Relaxed crystal structures

Sr3SiO (Imma), relaxed in r2SCAN:
{"group": "Imma", "cell": {"a": 7.104, "b": 10.077, "c": 7.146}, "sites": [["Si", "4e", 0, 0.25, 0.0047], ["O", "4b", 0, 0, 0.5], ["Sr", "4e", 0, 0.25, 0.5622], ["Sr", "8g", 0.25, 0.0324, 0.25]]}

BaSr2SiO (Imma), relaxed in r2SCAN:
{"group": "Imma", "cell": {"a": 7.22, "b": 10.561, "c": 7.221}, "sites": [["Si", "4e", 0, 0.25, 0.0232], ["O", "4b", 0, 0, 0.5], ["Ba", "4e", 0, 0.25, 0.5701], ["Sr", "8g", 0.25, 0.0407, 0.25]]}

Sr6Si2NH (R-3), relaxed in r2SCAN:
{"group": "R-3", "cell": {"a": 7.312, "c": 17.535}, "sites": [["N", "3a", 0, 0, 0], ["H", "3b", 0, 0, 0.5], ["Si", "6c", 0, 0, 0.2496], ["Sr", "18f", 0.0936, 0.3195, 0.0811]]}

Sr6Si2NH (C2/m), relaxed in r2SCAN:
{"group": "I2/m", "cell": {"a": 7.288, "b": 7.214, "c": 10.312, "beta": 89.93}, "sites": [["N", "2a", 0, 0, 0], ["H", "2c", 0, 0, 0.5], ["Si", "4i", 0.5087, 0, 0.25], ["Sr", "4i", 0.0793, 0, 0.2395], ["Sr", "8j", 0.24, 0.2429, 0.9576]]}

Sr6Si2NH (I4/m), relaxed in r2SCAN:
{"group": "I4/m", "cell": {"a": 7.233, "c": 10.312}, "sites": [["N", "2a", 0, 0, 0], ["H", "2b", 0, 0, 0.5], ["Si", "4d", 0, 0.5, 0.25], ["Sr", "4e", 0, 0, 0.2418], ["Sr", "8h", 0.1894, 0.2927, 0]]}

Sr6Si2C (I4/m), relaxed in r2SCAN:
{"group": "I4/m", "cell": {"a": 7.423, "c": 10.474}, "sites": [["C", "2a", 0, 0, 0], ["Si", "4d", 0, 0.5, 0.25], ["Sr", "4e", 0, 0, 0.2422], ["Sr", "8h", 0.1794, 0.2985, 0]]}

Sr6Si2NH (P4/m), relaxed in r2SCAN:
{"group": "P4/m", "cell": {"a": 7.235, "c": 5.194}, "sites": [["N", "1a", 0, 0, 0], ["H", "1c", 0.5, 0.5, 0], ["Sr", "1b", 0, 0, 0.5], ["Sr", "1d", 0.5, 0.5, 0.5], ["Sr", "4j", 0.1877, 0.2857, 0], ["Si", "2f", 0, 0.5, 0.5]]}

Sr6Si2NH (R3), relaxed in r2SCAN:
{"group": "R3", "cell": {"a": 7.309, "c": 20.022}, "sites": [["N", "3a", 0, 0, 0.162], ["H", "3a", 0, 0, 0.8375], ["Si", "3a", 0, 0, 0.3696], ["Si", "3a", 0, 0, 0.6401], ["Sr", "9b", 0.2923, 0.0243, 0.2459], ["Sr", "9b", 0.6594, 0.9386, 0.7544]]}
